Relaxed structures: Pbcm CaNb2O4(100) on I-4 Cu2ZnGeTe4(100)

1 cell of CaNb2O4(100) on 1 of Cu2ZnGeTe4(100), with [001] along [010]; the film is strained by +2.8% and +0.4% in the plane and −0.8% along its normal. The learned potential PET-MAD placed the film on the substrate, for up to three pairs of terminations. DFT then relaxed up to 6 Å on each side of the interface, with the rest of the substrate held and the rest of the film rigid, and the same atoms of each slab alone.

The strained slab of Pbcm CaNb2O4(100) alone (20 Ca, 40 Nb and 80 O atoms), relaxed in r2SCAN+rVV10:
140
Lattice="5.9938 0 0 0 11.93 0 0 0 40.32" pbc="T T F"
Nb 2.021 11.069 7.003
Nb 5.018 11.069 7.003
O 0.522 0.449 7.746
O 3.519 0.389 7.667
O 0.522 9.819 7.666
O 3.519 9.759 7.745
Ca 0.521 2.179 9.363
Ca 3.518 8.029 9.362
Nb 0.522 11.035 9.373
Nb 3.518 11.102 9.373
O 1.993 0.475 10.218
O 5.044 0.475 10.218
O 2.018 3.769 10.198
O 5.019 3.769 10.197
O 2.022 6.438 10.197
O 5.014 6.438 10.197
O 2.047 9.732 10.217
O 4.99 9.732 10.217
Nb 0.522 5.062 10.918
Nb 3.519 5.145 10.918
Ca 3.518 2.089 11.091
Ca 0.521 8.118 11.09
Nb 2.02 11.068 11.89
Nb 5.017 11.069 11.89
O 0.522 3.825 12.609
O 3.518 3.869 12.568
O 0.521 6.339 12.567
O 3.518 6.382 12.608
O 0.522 0.401 12.73
O 3.518 0.446 12.688
O 0.522 9.761 12.688
O 3.519 9.806 12.73
Nb 2.02 5.104 13.425
Nb 5.016 5.104 13.425
Ca 0.522 2.166 14.212
Ca 3.517 8.041 14.208
Nb 0.522 11.019 14.355
Nb 3.519 11.119 14.356
O 2.047 3.769 15.117
O 4.993 3.769 15.116
O 1.992 6.44 15.112
O 5.041 6.439 15.111
O 1.993 0.476 15.186
O 5.042 0.476 15.185
O 2.046 9.731 15.19
O 4.992 9.732 15.19
Nb 0.522 5.054 15.946
Nb 3.518 5.153 15.946
Ca 3.517 2.075 16.091
Ca 0.522 8.133 16.092
Nb 2.021 11.069 16.877
Nb 5.017 11.069 16.877
O 0.523 3.804 17.633
O 3.52 3.839 17.592
O 0.519 6.368 17.584
O 3.517 6.405 17.627
O 0.52 0.404 17.723
O 3.516 0.44 17.679
O 0.524 9.767 17.683
O 3.521 9.804 17.724
Nb 2.02 5.104 18.435
Nb 5.016 5.104 18.435
Ca 0.522 2.166 19.221
Ca 3.517 8.041 19.218
Nb 0.522 11.019 19.365
Nb 3.519 11.119 19.366
O 2.047 3.769 20.126
O 4.993 3.769 20.126
O 1.992 6.44 20.121
O 5.041 6.439 20.121
O 1.993 0.476 20.195
O 5.042 0.476 20.195
O 2.046 9.731 20.2
O 4.992 9.732 20.199
Nb 0.522 5.054 20.956
Nb 3.518 5.153 20.956
Ca 3.517 2.075 21.101
Ca 0.522 8.133 21.102
Nb 2.021 11.069 21.886
Nb 5.017 11.069 21.887
O 0.523 3.804 22.643
O 3.52 3.839 22.601
O 0.519 6.368 22.593
O 3.517 6.405 22.637
O 0.52 0.404 22.732
O 3.516 0.44 22.689
O 0.524 9.767 22.693
O 3.521 9.804 22.733
Nb 2.02 5.104 23.444
Nb 5.016 5.104 23.444
Ca 0.522 2.166 24.231
Ca 3.517 8.041 24.227
Nb 0.522 11.019 24.375
Nb 3.519 11.119 24.375
O 2.047 3.769 25.136
O 4.993 3.769 25.135
O 1.992 6.44 25.131
O 5.041 6.439 25.131
O 1.993 0.476 25.205
O 5.042 0.476 25.205
O 2.046 9.731 25.209
O 4.992 9.732 25.209
Nb 0.522 5.054 25.965
Nb 3.518 5.153 25.966
Ca 3.517 2.075 26.11
Ca 0.522 8.133 26.112
Nb 2.021 11.069 26.896
Nb 5.017 11.069 26.896
O 0.522 3.801 27.641
O 3.52 3.839 27.617
O 0.521 6.369 27.611
O 3.517 6.408 27.636
O 0.522 0.394 27.733
O 3.517 0.431 27.71
O 0.524 9.777 27.712
O 3.522 9.816 27.732
Nb 2.02 5.106 28.438
Nb 5.016 5.106 28.438
Ca 0.521 2.147 29.228
Ca 3.517 8.065 29.224
Nb 0.522 11.024 29.372
Nb 3.519 11.118 29.372
O 2.011 0.484 30.126
O 5.02 0.488 30.125
O 2.041 3.781 30.143
O 4.995 3.781 30.143
O 1.998 6.433 30.139
O 5.037 6.433 30.14
O 2.027 9.726 30.123
O 5.011 9.729 30.126
Ca 3.516 2.022 30.97
Nb 0.52 5.077 30.957
Nb 3.517 5.136 30.957
Ca 0.521 8.189 30.966
O 0.524 3.84 32.7
O 3.521 3.783 32.661
O 0.52 6.433 32.662
O 3.518 6.375 32.694
Nb 2.021 5.11 33.29
Nb 5.017 5.11 33.29

The interface (20 Ca, 16 Cu, 8 Ge, 40 Nb, 80 O, 32 Te and 8 Zn atoms), relaxed in r2SCAN+rVV10:
204
Lattice="5.9938 0 0 0 11.93 0 0 0 64" pbc="T T F"
Te 0.993 11.089 6.84
Te 4.999 1.145 7.045
Ge 0.539 3.12 8.269
Zn 2.905 0.108 8.494
Cu 0.443 9.621 8.762
Cu 3.014 5.899 9.274
Te 4.635 4.226 9.912
Te 1.389 7.577 9.912
Te 4.413 10.474 9.995
Te 1.523 1.527 10.16
Zn 5.919 5.911 11.472
Ge 2.985 8.943 11.542
Cu 5.96 11.893 11.465
Cu 3.034 3.007 11.55
Te 4.501 1.475 12.943
Te 1.565 4.49 13.016
Te 1.432 10.455 13.004
Te 4.489 7.44 13.076
Zn 2.997 0 14.508
Ge 0 2.983 14.508
Cu 2.997 5.965 14.508
Cu 0 8.947 14.508
Te 1.504 7.44 15.94
Te 4.429 4.49 16.001
Te 4.562 10.455 16.012
Te 1.493 1.475 16.073
Cu 0 0 17.505
Cu 2.997 2.983 17.505
Zn 0 5.965 17.505
Ge 2.997 8.947 17.505
Te 4.501 1.475 18.937
Te 1.565 4.49 19.009
Te 1.432 10.455 18.998
Te 4.489 7.44 19.07
Zn 2.997 0 20.502
Ge 0 2.983 20.502
Cu 2.997 5.965 20.502
Cu 0 8.947 20.502
Te 1.504 7.44 21.934
Te 4.429 4.49 21.994
Te 4.562 10.455 22.006
Te 1.493 1.475 22.067
Cu 0 0 23.499
Cu 2.997 2.983 23.499
Zn 0 5.965 23.499
Ge 2.997 8.947 23.499
Te 4.501 1.475 24.931
Te 1.565 4.49 25.003
Te 1.432 10.455 24.991
Te 4.489 7.44 25.064
Cu 3.068 5.89 26.416
Cu 0.188 8.795 26.452
Zn 3.051 11.923 26.464
Ge 0.244 2.743 26.614
Te 4.409 4.295 27.826
Te 1.527 7.24 27.927
Te 4.816 10.411 28.281
Te 1.833 0.791 28.672
Cu 1.223 9.815 28.732
Cu 2.511 3.265 29.14
Zn 5.96 5.667 29.456
Ge 3.147 8.708 29.559
Nb 3.153 11.164 30.741
Nb 0.259 11.376 30.806
Te 4.11 6.81 30.949
Te 0.996 3.904 31.01
O 4.641 0.631 31.461
O 1.745 0.611 31.627
O 4.825 10.087 31.633
O 1.636 10.063 31.735
Ca 3.428 2.515 32.45
Ca 0.269 8.334 32.583
Nb 4.712 11.376 33.248
Nb 1.705 11.381 33.301
O 3.232 0.755 34.018
O 0.195 0.715 34.105
O 0.176 4.167 34.15
O 3.247 4.159 34.072
O 0.223 6.668 34.086
O 3.186 6.676 34.138
O 0.2 10.103 34.096
O 3.216 10.139 34.129
Nb 1.717 5.408 34.743
Nb 4.707 5.425 34.767
Ca 0.214 2.507 35.594
Ca 3.206 8.35 35.596
Nb 0.205 11.364 35.762
Nb 3.214 11.448 35.751
O 1.733 4.129 36.496
O 4.683 4.135 36.51
O 1.685 6.728 36.49
O 4.728 6.74 36.497
O 1.69 0.806 36.582
O 4.727 0.809 36.585
O 1.731 10.075 36.587
O 4.683 10.073 36.589
Nb 0.211 5.388 37.332
Nb 3.207 5.487 37.332
Ca 3.207 2.409 37.477
Ca 0.211 8.467 37.478
Nb 1.71 11.403 38.262
Nb 4.706 11.403 38.262
O 0.212 4.138 39.019
O 3.209 4.173 38.977
O 0.208 6.702 38.969
O 3.206 6.739 39.013
O 0.208 0.738 39.108
O 3.205 0.774 39.065
O 0.213 10.101 39.069
O 3.209 10.137 39.109
Nb 1.709 5.438 39.82
Nb 4.705 5.438 39.82
Ca 0.211 2.5 40.607
Ca 3.206 8.374 40.603
Nb 0.211 11.353 40.751
Nb 3.208 11.453 40.751
O 1.736 4.103 41.512
O 4.682 4.103 41.511
O 1.681 6.774 41.507
O 4.73 6.773 41.506
O 1.683 0.81 41.581
O 4.731 0.81 41.581
O 1.735 10.065 41.585
O 4.681 10.066 41.585
Nb 0.211 5.388 42.341
Nb 3.207 5.487 42.342
Ca 3.207 2.409 42.486
Ca 0.211 8.467 42.488
Nb 1.71 11.403 43.272
Nb 4.706 11.403 43.272
O 0.212 4.138 44.028
O 3.209 4.173 43.987
O 0.208 6.702 43.979
O 3.206 6.739 44.022
O 0.208 0.738 44.118
O 3.205 0.774 44.074
O 0.213 10.101 44.079
O 3.209 10.137 44.119
Nb 1.709 5.438 44.83
Nb 4.705 5.438 44.83
Ca 0.211 2.5 45.617
Ca 3.206 8.374 45.613
Nb 0.211 11.353 45.76
Nb 3.208 11.453 45.761
O 1.736 4.103 46.521
O 4.682 4.103 46.521
O 1.681 6.774 46.516
O 4.73 6.773 46.516
O 1.683 0.81 46.591
O 4.731 0.81 46.59
O 1.735 10.065 46.595
O 4.681 10.066 46.594
Nb 0.211 5.388 47.351
Nb 3.207 5.487 47.351
Ca 3.207 2.409 47.496
Ca 0.211 8.467 47.497
Nb 1.71 11.403 48.282
Nb 4.706 11.403 48.282
O 0.212 4.138 49.038
O 3.209 4.173 48.996
O 0.208 6.702 48.989
O 3.206 6.739 49.032
O 0.208 0.738 49.127
O 3.205 0.774 49.084
O 0.213 10.101 49.088
O 3.209 10.137 49.128
Nb 1.709 5.438 49.839
Nb 4.705 5.438 49.839
Ca 0.211 2.5 50.626
Ca 3.206 8.374 50.623
Nb 0.211 11.353 50.77
Nb 3.208 11.453 50.77
O 1.727 4.104 51.517
O 4.69 4.104 51.516
O 1.69 6.774 51.512
O 4.724 6.774 51.513
O 1.688 0.792 51.614
O 4.727 0.793 51.614
O 1.733 10.086 51.617
O 4.686 10.086 51.615
Nb 0.21 5.405 52.327
Nb 3.207 5.474 52.327
Ca 3.207 2.393 52.501
Ca 0.212 8.49 52.5
Nb 1.708 11.408 53.316
Nb 4.705 11.407 53.316
O 3.202 0.756 54.011
O 0.211 4.156 54.006
O 3.208 4.175 53.995
O 0.209 6.707 53.987
O 3.207 6.726 54.002
O 0.207 10.129 54.009
O 0.207 0.746 54.07
O 3.207 10.14 54.071
Nb 1.708 5.442 54.803
Nb 4.705 5.441 54.804
Ca 0.21 2.487 55.448
Ca 3.213 8.397 55.441
O 1.649 4.11 56.549
O 4.774 4.111 56.548
O 1.774 6.775 56.544
O 4.643 6.773 56.544
Nb 3.208 5.383 57.171
Nb 0.213 5.508 57.172

The strained slab of Pbcm CaNb2O4(100) alone (20 Ca, 40 Nb and 80 O atoms), relaxed in r2SCAN+rVV10:
140
Lattice="5.9938 0 0 0 11.93 0 0 0 40.32" pbc="T T F"
Nb 3.2 11.378 7.003
Nb 0.203 11.473 7.003
O 1.765 0.811 7.726
O 4.634 0.811 7.726
O 1.637 10.11 7.725
O 4.761 10.11 7.725
Ca 3.2 2.43 8.772
Ca 0.201 8.49 8.771
Nb 1.701 11.425 9.41
Nb 4.697 11.425 9.41
O 3.198 4.193 10.118
O 0.201 6.727 10.118
O 0.202 0.752 10.246
O 3.199 0.778 10.219
O 0.201 4.182 10.188
O 3.198 6.738 10.189
O 0.202 10.142 10.218
O 3.199 10.167 10.245
Nb 1.7 5.46 10.871
Nb 4.697 5.46 10.872
Ca 0.202 2.56 11.713
Ca 3.198 8.36 11.714
Nb 0.202 11.393 11.887
Nb 3.199 11.455 11.887
O 1.727 4.15 12.593
O 4.67 4.15 12.593
O 1.673 6.769 12.592
O 4.723 6.768 12.592
O 1.682 0.826 12.699
O 4.716 0.826 12.699
O 1.719 10.093 12.699
O 4.679 10.093 12.699
Nb 0.202 5.41 13.441
Nb 3.198 5.509 13.441
Ca 3.198 2.431 13.586
Ca 0.202 8.489 13.587
Nb 1.701 11.425 14.371
Nb 4.697 11.425 14.371
O 0.203 4.16 15.128
O 3.2 4.195 15.086
O 0.199 6.724 15.078
O 3.197 6.761 15.122
O 0.2 0.76 15.217
O 3.196 0.796 15.174
O 0.204 10.123 15.178
O 3.201 10.159 15.218
Nb 1.7 5.46 15.929
Nb 4.696 5.46 15.929
Ca 0.202 2.522 16.716
Ca 3.198 8.396 16.712
Nb 0.202 11.374 16.86
Nb 3.199 11.475 16.86
O 1.727 4.125 17.621
O 4.673 4.124 17.62
O 1.672 6.795 17.616
O 4.721 6.794 17.615
O 1.674 0.832 17.69
O 4.722 0.832 17.69
O 1.726 10.087 17.694
O 4.672 10.088 17.694
Nb 0.202 5.41 18.45
Nb 3.198 5.509 18.451
Ca 3.198 2.431 18.595
Ca 0.202 8.489 18.597
Nb 1.701 11.425 19.381
Nb 4.697 11.425 19.381
O 0.203 4.16 20.137
O 3.2 4.195 20.096
O 0.199 6.724 20.088
O 3.197 6.761 20.131
O 0.2 0.76 20.227
O 3.196 0.796 20.183
O 0.204 10.123 20.188
O 3.201 10.159 20.228
Nb 1.7 5.46 20.939
Nb 4.696 5.46 20.939
Ca 0.202 2.522 21.726
Ca 3.198 8.396 21.722
Nb 0.202 11.374 21.869
Nb 3.199 11.475 21.87
O 1.727 4.125 22.63
O 4.673 4.124 22.63
O 1.672 6.795 22.625
O 4.721 6.794 22.625
O 1.674 0.832 22.7
O 4.722 0.832 22.699
O 1.726 10.087 22.704
O 4.672 10.088 22.703
Nb 0.202 5.41 23.46
Nb 3.198 5.509 23.46
Ca 3.198 2.431 23.605
Ca 0.202 8.489 23.606
Nb 1.701 11.425 24.39
Nb 4.697 11.425 24.391
O 0.203 4.16 25.147
O 3.2 4.195 25.105
O 0.199 6.724 25.098
O 3.197 6.761 25.141
O 0.2 0.76 25.236
O 3.196 0.796 25.193
O 0.204 10.123 25.197
O 3.201 10.159 25.237
Nb 1.7 5.46 25.948
Nb 4.696 5.46 25.948
Ca 0.202 2.522 26.735
Ca 3.198 8.396 26.732
Nb 0.202 11.374 26.879
Nb 3.199 11.475 26.879
O 1.719 4.126 27.626
O 4.681 4.125 27.625
O 1.681 6.796 27.622
O 4.715 6.796 27.622
O 1.679 0.814 27.723
O 4.718 0.815 27.723
O 1.724 10.108 27.726
O 4.677 10.107 27.724
Nb 0.201 5.427 28.436
Nb 3.198 5.496 28.436
Ca 3.198 2.414 28.61
Ca 0.203 8.512 28.609
Nb 1.699 11.429 29.425
Nb 4.696 11.429 29.425
O 3.194 0.777 30.12
O 0.202 4.178 30.115
O 3.199 4.197 30.104
O 0.2 6.729 30.096
O 3.198 6.748 30.111
O 0.198 10.151 30.118
O 0.199 0.768 30.179
O 3.198 10.162 30.179
Nb 1.699 5.464 30.912
Nb 4.697 5.463 30.913
Ca 3.204 8.419 31.55
Ca 0.201 2.509 31.557
O 1.64 4.132 32.658
O 4.765 4.132 32.657
O 1.765 6.797 32.653
O 4.634 6.795 32.654
Nb 3.199 5.405 33.281
Nb 0.204 5.53 33.281

The interface (20 Ca, 16 Cu, 8 Ge, 40 Nb, 80 O, 32 Te and 8 Zn atoms), relaxed in r2SCAN+rVV10:
204
Lattice="5.9938 0 0 0 11.93 0 0 0 64" pbc="T T F"
Te 4.768 1.416 6.796
Te 1.257 4.609 6.759
Ge 0.028 3.064 8.329
Zn 3.227 0.761 8.618
Cu 2.703 5.321 8.58
Cu 0.016 8.982 9.521
Te 1.702 7.307 9.902
Te 4.49 4.423 10.028
Te 4.277 10.586 9.966
Te 1.372 1.569 10.109
Cu 2.991 2.973 11.517
Zn 0.014 5.985 11.487
Ge 2.981 8.937 11.549
Cu 5.935 11.85 11.472
Te 4.501 1.475 12.951
Te 1.565 4.49 13.023
Te 1.432 10.455 13.011
Te 4.489 7.44 13.084
Zn 2.997 0 14.516
Ge 0 2.983 14.516
Cu 2.997 5.965 14.516
Cu 0 8.947 14.516
Te 1.504 7.44 15.948
Te 4.429 4.49 16.008
Te 4.562 10.455 16.02
Te 1.493 1.475 16.081
Cu 0 0 17.513
Cu 2.997 2.983 17.513
Zn 0 5.965 17.513
Ge 2.997 8.947 17.513
Te 4.501 1.475 18.945
Te 1.565 4.49 19.017
Te 1.432 10.455 19.005
Te 4.489 7.44 19.077
Zn 2.997 0 20.509
Ge 0 2.983 20.509
Cu 2.997 5.965 20.509
Cu 0 8.947 20.509
Te 1.504 7.44 21.942
Te 4.429 4.49 22.002
Te 4.562 10.455 22.014
Te 1.493 1.475 22.074
Cu 0 0 23.506
Cu 2.997 2.983 23.506
Zn 0 5.965 23.506
Ge 2.997 8.947 23.506
Te 4.501 1.475 24.938
Te 1.565 4.49 25.011
Te 1.432 10.455 24.999
Te 4.489 7.44 25.071
Zn 2.985 0.039 26.517
Ge 5.957 2.969 26.486
Cu 5.885 9.044 26.462
Cu 3.005 5.881 26.571
Te 1.6 7.652 27.726
Te 4.615 10.613 28.005
Te 4.74 4.649 28.11
Te 1.496 1.616 28.173
Cu 2.442 3.941 28.754
Ge 3.115 8.974 29.388
Cu 0.47 11.589 29.378
Zn 0.985 5.853 29.46
Te 4.488 7.117 30.482
Nb 0.972 3.537 30.888
Nb 3.873 3.627 30.982
Te 1.531 10.098 31.072
O 5.356 2.306 31.489
O 2.463 2.262 31.662
O 5.468 4.736 31.822
O 2.415 4.713 31.855
Ca 2.458 0.262 33.219
Nb 2.421 3.413 33.406
Nb 5.426 3.352 33.358
Ca 5.425 6.518 33.361
O 0.944 2.037 34.166
O 3.914 2.044 34.17
O 0.895 4.68 34.24
O 3.96 4.692 34.237
O 3.935 10.694 34.246
O 0.936 8.024 34.252
O 3.922 8.026 34.261
O 0.925 10.706 34.275
Nb 5.426 9.315 34.946
Nb 2.43 9.398 34.933
Ca 5.431 0.406 35.094
Ca 2.431 6.347 35.088
Nb 0.927 3.353 35.895
Nb 3.928 3.357 35.894
O 2.427 8.104 36.584
O 5.426 8.057 36.633
O 2.43 10.61 36.641
O 5.423 10.572 36.606
O 2.428 2.099 36.739
O 5.425 2.054 36.696
O 5.425 4.619 36.739
O 2.427 4.663 36.69
Nb 0.93 9.331 37.439
Nb 3.926 9.33 37.439
Ca 2.427 0.337 38.222
Ca 5.426 6.393 38.226
Nb 5.425 3.315 38.37
Nb 2.428 3.415 38.37
O 0.956 7.995 39.131
O 3.902 7.995 39.13
O 0.901 10.666 39.126
O 3.951 10.665 39.126
O 0.956 2.028 39.204
O 3.901 2.028 39.204
O 0.903 4.702 39.2
O 3.951 4.702 39.2
Nb 5.425 9.28 39.96
Nb 2.427 9.379 39.961
Ca 5.425 0.429 40.107
Ca 2.427 6.301 40.105
Nb 0.93 3.365 40.891
Nb 3.926 3.365 40.891
O 5.426 8.03 41.648
O 2.429 8.066 41.606
O 2.426 10.632 41.641
O 5.422 10.595 41.598
O 2.43 2.1 41.738
O 5.427 2.063 41.698
O 5.423 4.631 41.737
O 2.426 4.667 41.694
Nb 0.93 9.331 42.449
Nb 3.926 9.33 42.449
Ca 2.427 0.337 43.232
Ca 5.426 6.393 43.236
Nb 5.425 3.315 43.379
Nb 2.428 3.415 43.38
O 0.956 7.995 44.141
O 3.902 7.995 44.14
O 0.901 10.666 44.136
O 3.951 10.665 44.135
O 0.956 2.028 44.214
O 3.901 2.028 44.214
O 0.903 4.702 44.21
O 3.951 4.702 44.209
Nb 5.425 9.28 44.97
Nb 2.427 9.379 44.97
Ca 5.425 0.429 45.116
Ca 2.427 6.301 45.115
Nb 0.93 3.365 45.901
Nb 3.926 3.365 45.901
O 2.429 8.066 46.615
O 5.422 10.595 46.608
O 2.43 2.1 46.747
O 5.427 2.063 46.707
O 5.423 4.631 46.747
O 2.426 4.667 46.703
O 5.426 8.03 46.657
O 2.426 10.632 46.651
Nb 0.93 9.331 47.459
Nb 3.926 9.33 47.458
Ca 2.427 0.337 48.242
Ca 5.426 6.393 48.245
Nb 5.425 3.315 48.389
Nb 2.428 3.415 48.39
O 3.902 7.995 49.15
O 0.901 10.666 49.145
O 3.951 10.665 49.145
O 0.956 2.028 49.224
O 3.901 2.028 49.223
O 0.903 4.702 49.219
O 3.951 4.702 49.219
O 0.956 7.995 49.15
Nb 5.425 9.28 49.98
Nb 2.427 9.379 49.98
Ca 5.425 0.429 50.126
Ca 2.427 6.301 50.125
Nb 0.93 3.365 50.91
Nb 3.926 3.365 50.91
O 2.429 8.065 51.631
O 5.424 10.596 51.626
O 2.431 2.112 51.746
O 5.427 2.073 51.726
O 5.425 4.62 51.747
O 2.426 4.658 51.724
O 5.425 8.028 51.655
O 2.426 10.635 51.65
Nb 0.929 9.332 52.452
Nb 3.925 9.333 52.452
Ca 2.427 0.361 53.239
Ca 5.424 6.373 53.242
Nb 5.425 3.32 53.387
Nb 2.429 3.414 53.387
O 0.936 2.023 54.137
O 3.92 2.026 54.14
O 0.921 4.71 54.14
O 3.929 4.714 54.139
O 0.95 8.007 54.158
O 3.905 8.007 54.157
O 0.907 10.659 54.153
O 3.946 10.659 54.154
Ca 5.424 0.486 54.98
Ca 2.426 6.248 54.984
Nb 5.423 9.303 54.971
Nb 2.427 9.362 54.971
O 2.431 8.009 56.676
O 5.427 8.066 56.715
O 2.427 10.601 56.709
O 5.424 10.659 56.677
Nb 0.931 9.336 57.304
Nb 3.927 9.336 57.305
